Relaxed structures from a DFT study of S substituting for Si at the Σ9 (221)[1-10] symmetric tilt grain boundary in fluorite CoSi2

They can include metastable forms and reference structures, such as a clean host or a free molecule. Learned potentials proposed many of the starting structures, and made any amorphous part.

A periodic cell (Co84SSi167), relaxed in r2SCAN with the first 42 atoms held:
252
Lattice="11.276 0 0 0 11.276 0 0 0 24.9794" pbc="T T T"
Si 0.94 6.16 0.242
Si 4.698 6.16 0.242
Si 8.457 6.16 0.242
Co 2.819 4.987 0.597
Co 6.578 4.987 0.597
Co 10.336 4.987 0.597
Si 0.94 3.656 0.816
Si 4.698 3.656 0.816
Si 8.457 3.656 0.816
Si 2.819 9.243 1.074
Si 6.578 9.243 1.074
Si 10.336 9.243 1.074
Co 0.94 8.095 1.354
Co 4.698 8.095 1.354
Co 8.457 8.095 1.354
Si 2.819 6.859 1.876
Si 6.578 6.859 1.876
Si 10.336 6.859 1.876
Si 0.94 1.265 1.994
Si 4.698 1.265 1.994
Si 8.457 1.265 1.994
Si 0.94 6.903 22.986
Si 4.698 6.903 22.986
Si 8.457 6.903 22.986
Si 2.819 1.221 23.104
Si 6.578 1.221 23.104
Si 10.336 1.221 23.104
Co 0.94 2.457 23.626
Co 4.698 2.457 23.626
Co 8.457 2.457 23.626
Si 2.819 3.605 23.905
Si 6.578 3.605 23.905
Si 10.336 3.605 23.905
Si 0.94 9.294 24.164
Si 4.698 9.294 24.164
Si 8.457 9.294 24.164
Co 2.819 10.625 24.382
Co 6.578 10.625 24.382
Co 10.336 10.625 24.382
Si 0.94 0.522 24.738
Si 4.698 0.522 24.738
Si 8.457 0.522 24.738
Co 2.82 0 2.105
Co 6.578 0.001 2.103
Co 10.337 0.001 2.103
Si 2.819 4.378 2.746
Si 6.578 4.376 2.746
Si 10.336 4.376 2.746
Si 0.94 9.979 2.715
Si 4.699 9.979 2.715
Si 8.458 9.98 2.714
Co 0.941 3.131 3.109
Co 4.698 3.132 3.109
Co 8.457 3.131 3.112
Si 2.82 1.866 3.576
Si 6.579 1.867 3.575
Si 10.338 1.866 3.575
Si 0.94 7.489 3.613
Si 4.7 7.488 3.613
Si 8.458 7.488 3.613
Co 2.82 6.256 4.073
Co 6.58 6.254 4.072
Co 10.337 6.254 4.072
Si 2.822 10.652 4.41
Si 6.581 10.653 4.408
Si 10.339 10.653 4.408
Si 0.941 4.992 4.505
Si 4.7 4.992 4.505
Si 8.459 4.989 4.511
Co 0.942 9.402 4.881
Co 4.704 9.402 4.881
Co 8.461 9.404 4.88
Si 0.944 2.512 5.353
Si 4.704 2.511 5.353
Si 8.462 2.51 5.358
Si 2.823 8.142 5.38
Si 6.583 8.139 5.38
Si 10.339 8.139 5.38
Co 2.824 1.247 5.762
Co 6.583 1.246 5.762
Co 10.342 1.246 5.762
Si 0.945 11.27 6.213
Si 4.704 11.27 6.212
Si 8.463 11.27 6.215
Si 2.825 5.613 6.267
Si 6.585 5.602 6.264
Si 10.34 5.603 6.265
Co 8.463 4.347 6.741
Co 0.947 4.353 6.73
Co 4.702 4.353 6.729
Si 2.825 3.089 7.146
Si 0.943 8.74 7.091
Si 4.712 8.74 7.091
Si 8.465 8.74 7.089
Si 6.582 3.087 7.151
Si 10.346 3.087 7.152
Co 2.827 7.489 7.593
Co 6.593 7.473 7.589
Co 10.338 7.473 7.589
Si 2.83 0.62 7.987
Si 6.589 0.615 7.985
Si 10.345 0.616 7.986
Si 0.949 6.232 8.064
Si 4.707 6.232 8.063
Si 8.466 6.217 8.079
Co 0.95 10.634 8.402
Co 4.71 10.634 8.401
Co 8.468 10.632 8.406
Si 6.599 9.387 8.843
Si 10.338 9.387 8.844
Si 0.949 3.733 8.917
Si 4.708 3.733 8.917
Si 8.467 3.719 8.935
Si 2.83 9.401 8.85
Co 2.83 2.464 9.411
Co 6.574 2.453 9.407
Co 10.362 2.453 9.409
Si 0.961 1.207 9.789
Si 4.7 1.207 9.788
Si 8.468 1.22 9.758
Si 2.83 6.92 9.761
Si 6.593 6.886 9.754
Si 10.342 6.886 9.754
Co 0.948 5.616 10.358
Co 4.709 5.615 10.356
Co 8.466 5.587 10.403
Si 6.576 4.331 10.51
Si 10.358 4.331 10.511
Si 2.829 4.37 10.475
Si 0.896 9.993 10.543
Si 4.769 9.993 10.542
Si 8.47 10.016 10.598
Co 2.833 8.824 11.114
Co 6.597 8.776 11.096
Co 10.344 8.776 11.096
Si 0.959 7.641 11.397
Si 4.706 7.64 11.396
Si 8.47 7.635 11.399
Si 6.544 1.88 11.685
Si 10.395 1.881 11.687
Si 2.832 2.042 11.699
Co 8.47 0.589 11.906
Co 1.044 0.519 11.953
Co 4.619 0.519 11.952
S 2.832 10.595 12.299
Si 6.589 10.682 12.258
Si 10.352 10.682 12.258
Si 2.84 5.093 12.713
Si 6.62 5.116 12.724
Si 10.336 5.116 12.725
Co 0.952 6.258 13.066
Co 4.726 6.257 13.066
Co 8.477 6.295 13.098
Si 2.837 7.559 13.286
Si 6.587 7.628 13.286
Si 10.362 7.628 13.286
Si 8.475 2.022 13.544
Si 0.952 2.006 13.574
Si 4.72 2.005 13.573
Co 2.836 3.166 13.83
Co 6.594 3.167 13.808
Co 10.354 3.168 13.81
Si 0.954 4.401 14.353
Si 4.716 4.4 14.352
Si 8.473 4.406 14.355
Si 2.834 10.149 14.484
Si 6.586 10.059 14.514
Si 10.359 10.06 14.514
Co 8.471 0.027 14.636
Co 0.916 0.064 14.746
Co 4.75 0.064 14.746
Si 2.833 1.302 15.233
Si 6.617 1.323 15.233
Si 10.325 1.323 15.234
Si 0.957 6.91 15.206
Si 4.712 6.91 15.205
Si 8.473 6.908 15.234
Co 2.834 8.2 15.511
Co 6.588 8.149 15.584
Co 10.355 8.149 15.584
Si 2.833 3.789 16.099
Si 6.59 3.79 16.088
Si 10.353 3.79 16.089
Si 0.951 9.417 16.072
Si 4.713 9.418 16.071
Si 8.47 9.413 16.062
Co 0.958 5.03 16.542
Co 4.707 5.03 16.541
Co 8.47 5.02 16.55
Si 8.469 0.634 16.926
Si 0.945 0.65 16.966
Si 4.716 0.65 16.966
Si 2.832 6.309 16.954
Si 6.589 6.285 16.982
Si 10.349 6.285 16.982
Co 2.829 1.898 17.403
Co 6.599 1.903 17.399
Co 10.335 1.903 17.399
Si 2.829 8.768 17.813
Si 6.586 8.759 17.84
Si 10.347 8.759 17.839
Si 0.945 3.154 17.88
Si 4.712 3.154 17.88
Si 8.466 3.156 17.892
Co 0.948 10.018 18.267
Co 4.707 10.019 18.267
Co 8.466 10.023 18.254
Si 2.827 0.002 18.71
Si 6.587 0.008 18.711
Si 10.342 0.008 18.712
Si 0.948 5.651 18.745
Si 4.706 5.651 18.744
Si 8.465 5.65 18.75
Co 2.826 6.912 19.189
Co 6.585 6.903 19.209
Co 10.344 6.903 19.209
Si 2.825 2.534 19.611
Si 6.585 2.531 19.608
Si 10.34 2.531 19.609
Si 0.945 8.167 19.624
Si 4.705 8.168 19.623
Si 8.463 8.17 19.62
Co 0.944 3.79 20.098
Co 4.704 3.791 20.098
Co 8.462 3.792 20.106
Si 0.943 10.646 20.485
Si 4.702 10.646 20.485
Si 8.46 10.645 20.478
Si 2.823 5.041 20.559
Si 6.581 5.037 20.57
Si 10.34 5.037 20.57
Co 2.822 0.636 20.905
Co 6.581 0.634 20.907
Co 10.338 0.634 20.907
Si 0.941 1.869 21.364
Si 4.701 1.869 21.364
Si 8.459 1.868 21.365
Si 2.822 7.512 21.393
Si 6.58 7.513 21.402
Si 10.339 7.513 21.402
Co 0.943 8.774 21.871
Co 4.699 8.774 21.87
Co 8.459 8.775 21.869
Si 2.82 10.024 22.231
Si 6.578 10.024 22.231
Si 10.338 10.024 22.231
Si 0.942 4.349 22.266
Si 4.7 4.349 22.265
Si 8.459 4.35 22.27
Co 2.82 5.643 22.869
Co 6.578 5.644 22.879
Co 10.337 5.644 22.879

A periodic cell (Co84SSi167), relaxed in r2SCAN with the first 42 atoms held:
252
Lattice="11.276 0 0 0 11.276 0 0 0 24.9794" pbc="T T T"
Si 0.94 6.16 0.242
Si 4.698 6.16 0.242
Si 8.457 6.16 0.242
Co 2.819 4.987 0.597
Co 6.578 4.987 0.597
Co 10.336 4.987 0.597
Si 0.94 3.656 0.816
Si 4.698 3.656 0.816
Si 8.457 3.656 0.816
Si 2.819 9.243 1.074
Si 6.578 9.243 1.074
Si 10.336 9.243 1.074
Co 0.94 8.095 1.354
Co 4.698 8.095 1.354
Co 8.457 8.095 1.354
Si 2.819 6.859 1.876
Si 6.578 6.859 1.876
Si 10.336 6.859 1.876
Si 0.94 1.265 1.994
Si 4.698 1.265 1.994
Si 8.457 1.265 1.994
Si 0.94 6.903 22.986
Si 4.698 6.903 22.986
Si 8.457 6.903 22.986
Si 2.819 1.221 23.104
Si 6.578 1.221 23.104
Si 10.336 1.221 23.104
Co 0.94 2.457 23.626
Co 4.698 2.457 23.626
Co 8.457 2.457 23.626
Si 2.819 3.605 23.905
Si 6.578 3.605 23.905
Si 10.336 3.605 23.905
Si 0.94 9.294 24.164
Si 4.698 9.294 24.164
Si 8.457 9.294 24.164
Co 2.819 10.625 24.382
Co 6.578 10.625 24.382
Co 10.336 10.625 24.382
Si 0.94 0.522 24.738
Si 4.698 0.522 24.738
Si 8.457 0.522 24.738
Co 2.82 0.005 2.118
Co 6.579 0.005 2.102
Co 10.336 0.005 2.102
Si 2.819 4.389 2.749
Si 0.94 9.989 2.715
Si 4.699 9.989 2.715
Si 8.458 9.987 2.713
Si 6.577 4.389 2.75
Si 10.337 4.389 2.75
Co 0.942 3.137 3.109
Co 4.697 3.137 3.109
Co 8.457 3.139 3.11
Si 2.82 1.877 3.591
Si 6.579 1.876 3.575
Si 10.337 1.876 3.575
Si 0.939 7.516 3.616
Si 4.701 7.516 3.616
Si 8.458 7.51 3.616
Co 2.82 6.282 4.068
Co 6.579 6.277 4.072
Co 10.337 6.278 4.072
Si 2.822 10.688 4.43
Si 6.582 10.676 4.412
Si 10.337 10.677 4.412
Si 0.941 5.015 4.484
Si 4.699 5.014 4.484
Si 8.458 5.011 4.496
Co 0.941 9.437 4.885
Co 4.703 9.436 4.885
Co 8.46 9.427 4.88
Si 0.94 2.534 5.353
Si 4.707 2.533 5.353
Si 8.461 2.536 5.356
Si 2.822 8.181 5.364
Si 6.581 8.171 5.377
Si 10.341 8.171 5.377
Co 2.824 1.288 5.808
Co 6.585 1.269 5.768
Co 10.339 1.269 5.769
Si 0.944 0.024 6.235
Si 4.704 0.023 6.235
Si 8.463 0.012 6.229
Si 2.825 5.656 6.261
Si 6.588 5.653 6.267
Si 10.338 5.654 6.268
Co 0.945 4.393 6.7
Co 4.705 4.392 6.699
Co 8.463 4.394 6.721
Si 6.593 3.127 7.13
Si 10.336 3.127 7.13
Si 0.942 8.813 7.106
Si 4.711 8.813 7.106
Si 8.465 8.786 7.097
Si 2.826 3.155 7.165
Co 6.582 7.537 7.589
Co 10.348 7.537 7.59
Co 2.827 7.554 7.569
Si 6.592 0.654 7.999
Si 10.341 0.654 8
Si 0.955 6.288 8.02
Si 4.701 6.288 8.019
Si 2.829 0.717 8.054
Si 8.466 6.282 8.056
Co 0.959 10.701 8.445
Co 4.7 10.7 8.445
Co 8.467 10.658 8.428
Si 0.895 3.763 8.852
Si 4.762 3.763 8.851
Si 8.466 3.786 8.917
Si 6.58 9.431 8.883
Si 10.356 9.432 8.884
Si 2.829 9.457 8.876
Co 6.595 2.518 9.398
Co 10.339 2.518 9.398
Co 2.829 2.649 9.509
Si 2.83 7.024 9.722
Si 0.962 1.301 9.79
Si 4.697 1.301 9.79
Si 8.467 1.264 9.756
Si 6.577 6.93 9.754
Si 10.359 6.931 9.755
Co 4.67 5.664 10.25
Co 0.989 5.664 10.251
Co 8.467 5.663 10.329
Si 6.571 4.431 10.484
Si 10.364 4.431 10.484
S 2.83 4.52 10.576
Si 0.95 10.041 10.626
Si 4.713 10.041 10.626
Si 8.47 10.034 10.62
Co 2.832 8.817 11.148
Co 6.586 8.797 11.146
Co 10.355 8.797 11.146
Si 0.959 7.642 11.41
Si 4.705 7.642 11.409
Si 8.471 7.652 11.418
Si 6.588 1.976 11.69
Si 10.349 1.977 11.691
Si 2.831 1.911 11.75
Co 0.936 0.619 11.916
Co 4.726 0.618 11.916
Co 8.469 0.637 11.893
Si 2.831 10.738 12.265
Si 6.608 10.734 12.255
Si 10.331 10.735 12.255
Si 6.604 5.039 12.742
Si 10.345 5.039 12.743
Si 2.835 5 12.761
Co 0.962 6.216 13.056
Co 4.708 6.216 13.055
Co 8.473 6.239 13.079
Si 2.834 7.554 13.281
Si 6.586 7.559 13.29
Si 10.357 7.559 13.29
Si 0.947 1.985 13.599
Si 4.722 1.986 13.598
Si 8.473 1.99 13.585
Co 2.834 3.112 13.886
Co 6.597 3.13 13.885
Co 10.348 3.13 13.886
Si 0.95 4.364 14.372
Si 4.716 4.364 14.371
Si 8.471 4.374 14.376
Si 2.833 9.968 14.483
Si 6.589 9.961 14.478
Si 10.354 9.961 14.478
Co 0.95 11.224 14.615
Co 4.715 11.224 14.614
Co 8.471 11.22 14.585
Si 2.832 1.232 15.236
Si 6.595 1.24 15.225
Si 10.345 1.24 15.226
Si 0.954 6.845 15.214
Si 4.712 6.845 15.213
Si 8.471 6.852 15.228
Co 2.832 8.088 15.579
Co 6.587 8.09 15.586
Co 10.353 8.09 15.587
Si 2.832 3.742 16.125
Si 6.593 3.742 16.125
Si 10.346 3.742 16.126
Si 0.953 9.355 16.066
Si 4.709 9.356 16.066
Si 8.469 9.357 16.06
Co 0.951 4.978 16.564
Co 4.71 4.978 16.564
Co 8.469 4.981 16.569
Si 0.949 0.577 16.914
Si 4.711 0.577 16.913
Si 8.468 0.575 16.904
Si 2.83 6.238 16.985
Si 6.588 6.241 16.995
Si 10.348 6.241 16.995
Co 2.829 1.829 17.395
Co 6.591 1.827 17.389
Co 10.343 1.827 17.389
Si 2.828 8.717 17.834
Si 6.586 8.718 17.835
Si 10.346 8.718 17.835
Si 0.947 3.091 17.884
Si 4.709 3.092 17.884
Si 8.466 3.094 17.885
Co 8.465 9.983 18.248
Co 0.949 9.982 18.253
Co 4.705 9.982 18.253
Si 2.826 11.235 18.721
Si 6.584 11.235 18.72
Si 10.344 11.234 18.72
Si 0.945 5.622 18.757
Si 4.708 5.622 18.757
Si 8.464 5.623 18.759
Co 2.825 6.872 19.21
Co 6.585 6.876 19.217
Co 10.342 6.876 19.217
Si 2.825 2.498 19.6
Si 6.584 2.496 19.597
Si 10.341 2.496 19.597
Si 0.945 8.139 19.628
Si 4.703 8.139 19.628
Si 8.462 8.141 19.626
Co 0.942 3.758 20.096
Co 4.705 3.758 20.096
Co 8.461 3.759 20.098
Si 0.943 10.625 20.474
Si 4.702 10.625 20.474
Si 8.46 10.625 20.472
Si 2.822 5.008 20.568
Si 6.581 5.01 20.571
Si 10.339 5.01 20.571
Co 2.822 0.613 20.91
Co 6.58 0.613 20.909
Co 10.339 0.613 20.909
Si 0.941 1.846 21.367
Si 4.7 1.846 21.367
Si 8.459 1.846 21.367
Si 2.822 7.499 21.398
Si 6.58 7.5 21.402
Si 10.339 7.501 21.402
Co 0.943 8.767 21.869
Co 4.699 8.767 21.869
Co 8.459 8.767 21.868
Si 2.82 10.011 22.237
Si 6.578 10.01 22.236
Si 10.338 10.01 22.236
Si 0.941 4.34 22.262
Si 4.7 4.34 22.262
Si 8.459 4.341 22.263
Co 2.82 5.637 22.87
Co 6.578 5.638 22.876
Co 10.338 5.638 22.875

A periodic cell (Co84SSi167), relaxed in r2SCAN with the first 42 atoms held:
252
Lattice="11.276 0 0 0 11.276 0 0 0 24.9794" pbc="T T T"
Si 0.94 6.16 0.242
Si 4.698 6.16 0.242
Si 8.457 6.16 0.242
Co 2.819 4.987 0.597
Co 6.578 4.987 0.597
Co 10.336 4.987 0.597
Si 0.94 3.656 0.816
Si 4.698 3.656 0.816
Si 8.457 3.656 0.816
Si 2.819 9.243 1.074
Si 6.578 9.243 1.074
Si 10.336 9.243 1.074
Co 0.94 8.095 1.354
Co 4.698 8.095 1.354
Co 8.457 8.095 1.354
Si 2.819 6.859 1.876
Si 6.578 6.859 1.876
Si 10.336 6.859 1.876
Si 0.94 1.265 1.994
Si 4.698 1.265 1.994
Si 8.457 1.265 1.994
Si 0.94 6.903 22.986
Si 4.698 6.903 22.986
Si 8.457 6.903 22.986
Si 2.819 1.221 23.104
Si 6.578 1.221 23.104
Si 10.336 1.221 23.104
Co 0.94 2.457 23.626
Co 4.698 2.457 23.626
Co 8.457 2.457 23.626
Si 2.819 3.605 23.905
Si 6.578 3.605 23.905
Si 10.336 3.605 23.905
Si 0.94 9.294 24.164
Si 4.698 9.294 24.164
Si 8.457 9.294 24.164
Co 2.819 10.625 24.382
Co 6.578 10.625 24.382
Co 10.336 10.625 24.382
Si 0.94 0.522 24.738
Si 4.698 0.522 24.738
Si 8.457 0.522 24.738
Co 2.82 0.003 2.102
Co 6.579 0.003 2.102
Co 10.337 0.004 2.102
Si 2.821 4.38 2.747
Si 6.579 4.381 2.747
Si 10.337 4.38 2.747
Si 0.941 9.984 2.712
Si 4.7 9.983 2.714
Si 8.458 9.984 2.714
Co 0.941 3.134 3.111
Co 4.701 3.133 3.111
Co 8.458 3.133 3.111
Si 2.821 1.869 3.576
Si 6.58 1.867 3.579
Si 10.338 1.869 3.576
Si 0.942 7.496 3.611
Si 4.7 7.498 3.613
Si 8.459 7.498 3.613
Co 2.822 6.263 4.071
Co 6.58 6.265 4.071
Co 10.338 6.264 4.071
Si 2.824 10.662 4.408
Si 6.582 10.659 4.409
Si 10.34 10.662 4.409
Si 0.943 5.001 4.498
Si 4.702 4.999 4.498
Si 8.459 4.999 4.498
Co 0.945 9.411 4.875
Co 4.704 9.412 4.88
Co 8.462 9.413 4.881
Si 0.947 2.522 5.358
Si 4.709 2.516 5.357
Si 8.46 2.516 5.357
Si 2.826 8.153 5.376
Si 6.583 8.151 5.381
Si 10.341 8.153 5.377
Co 6.585 1.244 5.769
Co 2.828 1.255 5.766
Co 10.342 1.256 5.766
Si 0.947 0.002 6.213
Si 4.704 11.272 6.233
Si 8.467 11.272 6.234
Si 2.831 5.625 6.26
Si 6.586 5.626 6.259
Si 10.34 5.625 6.26
Co 0.948 4.378 6.726
Co 4.711 4.368 6.723
Co 8.462 4.369 6.723
Si 2.829 3.111 7.132
Si 6.587 3.098 7.135
Si 10.345 3.111 7.132
Si 0.95 8.763 7.086
Si 4.714 8.765 7.093
Si 8.462 8.765 7.093
Co 2.838 7.502 7.588
Co 6.588 7.503 7.596
Co 10.339 7.502 7.588
Si 2.835 0.641 7.993
Si 6.591 0.612 7.995
Si 10.348 0.641 7.993
Si 0.951 6.264 8.043
Si 4.729 6.241 8.051
Si 8.45 6.242 8.051
Co 0.954 10.648 8.404
Co 4.699 10.632 8.435
Co 8.484 10.632 8.435
Si 0.954 3.784 8.918
Si 4.717 3.754 8.915
Si 8.467 3.755 8.915
Si 2.823 9.403 8.868
Si 6.592 9.41 8.877
Si 10.361 9.403 8.868
Co 2.831 2.515 9.39
Co 6.593 2.476 9.382
Co 10.354 2.515 9.39
Si 0.955 1.268 9.734
Si 2.91 6.893 9.713
Si 10.274 6.893 9.713
Si 4.705 1.242 9.754
Si 8.48 1.242 9.754
Si 6.592 6.924 9.763
Co 0.954 5.707 10.338
Co 4.733 5.628 10.379
Co 8.451 5.629 10.379
Si 6.593 4.345 10.494
Si 2.828 4.392 10.5
Si 10.357 4.392 10.5
Si 4.681 10.016 10.627
Si 8.506 10.016 10.628
Si 0.955 10.135 10.578
Co 2.746 8.746 11.14
Co 10.441 8.746 11.14
Co 6.593 8.804 11.131
S 0.955 7.619 11.351
Si 4.702 7.659 11.421
Si 8.484 7.66 11.42
Si 6.593 1.941 11.674
Si 2.836 1.976 11.678
Si 10.352 1.976 11.678
Co 4.697 0.615 11.9
Co 8.494 0.616 11.9
Co 0.957 0.659 11.896
Si 6.597 10.735 12.241
Si 2.816 10.713 12.252
Si 10.377 10.713 12.252
Si 2.851 5.107 12.737
Si 6.592 5.091 12.721
Si 10.332 5.106 12.737
Co 0.953 6.359 13.013
Co 4.733 6.277 13.095
Co 8.451 6.277 13.094
Si 6.591 7.618 13.308
Si 2.905 7.585 13.385
Si 10.276 7.585 13.386
Si 0.954 2.038 13.573
Si 4.702 2.016 13.563
Si 8.483 2.017 13.564
Co 6.591 3.155 13.833
Co 2.828 3.189 13.852
Co 10.355 3.189 13.853
Si 0.953 4.452 14.335
Si 4.721 4.4 14.367
Si 8.459 4.401 14.366
Si 2.827 10.011 14.493
Si 6.586 10.011 14.485
Si 10.345 10.012 14.493
Co 0.948 11.272 14.592
Co 4.704 11.268 14.614
Co 8.467 11.269 14.615
Si 2.827 1.293 15.209
Si 6.587 1.284 15.213
Si 10.347 1.293 15.209
Si 0.951 6.898 15.216
Si 4.714 6.887 15.249
Si 8.464 6.887 15.248
Co 2.828 8.137 15.616
Co 6.588 8.136 15.601
Co 10.347 8.138 15.616
Si 2.828 3.78 16.105
Si 6.589 3.768 16.103
Si 10.35 3.78 16.105
Si 0.948 9.406 16.071
Si 4.71 9.402 16.075
Si 8.462 9.402 16.075
Co 0.949 5.02 16.541
Co 4.71 5.003 16.561
Co 8.465 5.003 16.561
Si 0.948 0.615 16.903
Si 4.705 0.613 16.909
Si 8.467 0.613 16.909
Si 2.83 6.268 16.998
Si 6.587 6.268 16.999
Si 10.343 6.268 16.998
Co 2.824 1.867 17.376
Co 6.585 1.862 17.379
Co 10.346 1.867 17.376
Si 6.585 8.749 17.849
Si 0.947 3.134 17.873
Si 4.705 3.122 17.881
Si 8.464 3.122 17.881
Si 2.826 8.751 17.856
Si 10.343 8.751 17.856
Co 0.946 10.02 18.258
Co 4.705 10.016 18.26
Co 8.462 10.016 18.26
Si 0.946 5.641 18.747
Si 2.825 11.273 18.714
Si 6.583 11.27 18.715
Si 10.341 11.273 18.714
Si 4.705 5.639 18.758
Si 8.463 5.639 18.757
Co 2.825 6.894 19.218
Co 6.583 6.895 19.217
Co 10.341 6.894 19.218
Si 2.822 2.515 19.592
Si 6.582 2.514 19.593
Si 10.342 2.515 19.592
Si 0.944 8.162 19.625
Si 4.703 8.161 19.627
Si 8.461 8.161 19.627
Co 0.943 3.776 20.093
Co 4.702 3.773 20.096
Co 8.461 3.773 20.096
Si 0.942 10.641 20.48
Si 4.7 10.641 20.481
Si 8.46 10.641 20.481
Si 2.822 5.024 20.569
Si 6.58 5.023 20.569
Si 10.339 5.024 20.569
Co 2.82 0.63 20.907
Co 6.579 0.629 20.908
Co 10.338 0.629 20.907
Si 0.94 1.862 21.364
Si 4.699 1.86 21.366
Si 8.458 1.86 21.366
Si 2.821 7.508 21.406
Si 6.58 7.509 21.405
Si 10.338 7.508 21.406
Co 0.941 8.774 21.87
Co 4.699 8.774 21.871
Co 8.458 8.774 21.871
Si 2.819 10.021 22.232
Si 6.578 10.02 22.233
Si 10.336 10.021 22.232
Si 0.941 4.346 22.262
Si 4.699 4.345 22.263
Si 8.459 4.345 22.263
Co 2.82 5.64 22.876
Co 6.578 5.64 22.874
Co 10.337 5.64 22.876
